Relaxed crystal structures

VPd2 (Immm), relaxed in PBE:
{"group": "Immm", "cell": {"a": 2.745, "b": 3.798, "c": 8.321}, "sites": [["V", "2a", 0, 0, 0], ["Pd", "4i", 0, 0, 0.338]]}

V3Au (Pm-3n), relaxed in PBE:
{"group": "Pm-3n", "cell": {"a": 4.871}, "sites": [["Au", "2a", 0, 0, 0], ["V", "6c", 0.25, 0, 0.5]]}

V6GaSi (Pm-3), relaxed in PBE:
{"group": "Pm-3", "cell": {"a": 4.742}, "sites": [["Ga", "1a", 0, 0, 0], ["Si", "1b", 0.5, 0.5, 0.5], ["V", "6f", 0.2583, 0, 0.5]]}

Hf2V3Al (P63/mmc), relaxed in PBE:
{"group": "P6_3/mmc", "cell": {"a": 5.136, "c": 8.798}, "sites": [["Hf", "4f", "1/3", "2/3", 0.0616], ["Al", "2a", 0, 0, 0], ["V", "6h", 0.8223, 0.6446, 0.25]]}

ZrV2 (P63/mmc), relaxed in PBE:
{"group": "P6_3/mmc", "cell": {"a": 5.226, "c": 8.39}, "sites": [["Zr", "4f", "1/3", "2/3", 0.0637], ["V", "2a", 0, 0, 0], ["V", "6h", 0.8308, 0.6616, 0.25]]}

TiV8 (I4/mmm), relaxed in PBE:
{"group": "I4/mmm", "cell": {"a": 9.089, "c": 3.022}, "sites": [["Ti", "2a", 0, 0, 0], ["V", "8h", 0.325, 0.325, 0], ["V", "8i", 0.3372, 0, 0]]}
